Relaxed structures: LaAl0.5In0.5O3/NaTaO3 on NaTaO3(001)

Each layer is strained to the substrate's lattice, and an alloy is one ordered cell. In a superlattice, the layers' middles were held while the interfaces relaxed.

Bulk LaAl0.5In0.5O3, strained in its (001) plane, started from a⁻a⁻c⁺ tilts (LaAl0.5In0.5O3), relaxed in r2SCAN:
{"group": "P2_1/c", "cell": {"a": 5.49, "b": 5.49, "c": 9.733, "beta": 123.58}, "sites": [["Al", "2d", 0.5, 0, 0.5], ["In", "2a", 0, 0, 0], ["La", "4e", 0.2609, 0.03, 0.7514], ["O", "4e", 0.1857, 0.015, 0.2642], ["O", "4e", 0.2715, 0.6984, 0.0433], ["O", "4e", 0.3485, 0.2247, 0.044]]}

Bulk LaAl0.5In0.5O3, strained in its (001) plane, started from a⁻a⁻c⁻ tilts (LaAl0.5In0.5O3), relaxed in r2SCAN:
{"group": "P-1", "cell": {"a": 5.49, "b": 5.49, "c": 5.57, "alpha": 119.02, "beta": 119.27, "gamma": 90.0}, "sites": [["Al", "1e", 0.5, 0.5, 0], ["In", "1a", 0, 0, 0], ["La", "2i", 0.2423, 0.7406, 0.4885], ["O", "2i", 0.2146, 0.32, 0.0051], ["O", "2i", 0.2205, 0.3102, 0.5273], ["O", "2i", 0.3552, 0.8251, 0.0848]]}

A superlattice of the two layers (5 Al, 6 In, 11 La, 13 Na, 72 O and 13 Ta atoms), relaxed in r2SCAN:
120
Lattice="5.49 0 0 0 5.49 0 -0.2919 0 47.5744" pbc="T T T"
O 3.82 1.274 0.481
O 4.266 3.899 0.515
O 2.279 2.854 1.989
La 5.409 2.578 2.122
La 2.754 5.35 2.11
O 0.396 0.113 2.175
O 3.963 1.129 3.77
O 4.348 4.013 3.758
Al 5.438 0.014 4.088
In 2.694 2.765 4.119
O 1.033 1.514 4.447
O 1.427 4.408 4.431
O 4.985 5.419 5.989
La 2.62 0.171 6.119
La -0.031 2.915 6.096
O 3.097 2.671 6.229
O 1.151 1.656 7.757
O 1.57 4.257 7.752
In 5.384 0 8.109
Al 2.639 2.745 8.109
O 3.708 1.233 8.465
O 4.127 3.834 8.46
O 2.183 2.828 10.021
La 5.305 2.58 10.147
La 2.665 5.325 10.125
O 0.297 0.083 10.251
O 3.843 1.089 11.812
O 4.262 3.978 11.806
Al 5.331 0 12.163
In 2.586 2.745 12.163
O 0.909 1.512 12.52
O 1.329 4.401 12.514
O 4.875 5.407 14.075
La 2.507 0.165 14.202
La 5.357 2.91 14.179
O 2.989 2.662 14.306
O 1.461 4.256 15.843
O 1.038 1.662 15.87
Al 2.534 2.748 16.211
In 5.275 5.489 16.205
O 3.597 1.228 16.569
O 4.019 3.835 16.551
O 2.093 2.836 18.11
La 5.207 2.589 18.23
La 2.561 5.329 18.249
O 0.189 0.03 18.327
O 3.792 1.122 19.867
O 4.146 3.986 19.974
Al 5.258 0.003 20.208
In 2.472 2.72 20.246
O 0.781 1.519 20.503
O 1.167 4.346 20.607
Na 2.432 0.129 22.063
La 5.269 2.918 22.068
O 4.818 5.487 22.321
O 2.846 2.602 22.384
O 1.257 4.295 23.913
O 0.825 1.621 24.011
Ta 5.17 0.031 24.215
Ta 2.475 2.751 24.285
O 4.075 3.865 24.486
O 3.589 1.141 24.602
O 0.098 0.05 26.193
Na 5.196 2.621 26.235
O 2.079 2.875 26.207
Na 2.455 5.361 26.258
O 3.629 1.183 27.859
O 4.04 3.92 27.874
Ta 5.208 0.002 28.124
Ta 2.46 2.752 28.155
O 0.879 1.592 28.391
O 1.302 4.337 28.426
Na 2.446 0.131 30.096
O 2.835 2.668 30.081
Na 5.219 2.879 30.085
O 4.832 5.426 30.075
O 0.87 1.581 31.754
O 1.291 4.326 31.754
Ta 5.198 0 32.02
Ta 2.453 2.745 32.02
O 3.615 1.164 32.286
O 4.036 3.909 32.286
O 0.077 0.074 33.964
Na 5.183 2.617 33.964
O 2.085 2.819 33.964
Na 2.469 5.362 33.964
O 3.615 1.164 35.643
O 4.036 3.909 35.643
Ta 5.198 0 35.909
Ta 2.453 2.745 35.909
O 0.87 1.581 36.175
O 1.291 4.326 36.175
Na 2.438 0.128 37.853
O 2.822 2.671 37.853
Na 5.214 2.873 37.853
O 4.83 5.416 37.853
O 0.869 1.572 39.498
O 1.28 4.313 39.502
Ta 2.441 2.735 39.77
Ta 5.197 5.48 39.805
O 3.615 1.171 40.061
O 4.011 3.914 40.065
O 0.106 0.069 41.707
Na 5.157 2.581 41.697
O 2.024 2.803 41.712
Na 2.467 5.345 41.702
O 3.625 1.168 43.336
O 4.012 3.887 43.323
Ta 2.445 2.731 43.601
Ta 5.177 5.47 43.682
O 1.274 4.275 43.935
O 0.901 1.529 43.953
Na 2.421 0.137 45.505
Na 5.205 2.882 45.498
O 4.725 5.348 45.512
O 2.873 2.639 45.602
O 0.763 1.852 47.361
O 1.525 4.508 47.362
In 5.189 0.027 47.529
Ta 2.413 2.798 47.455
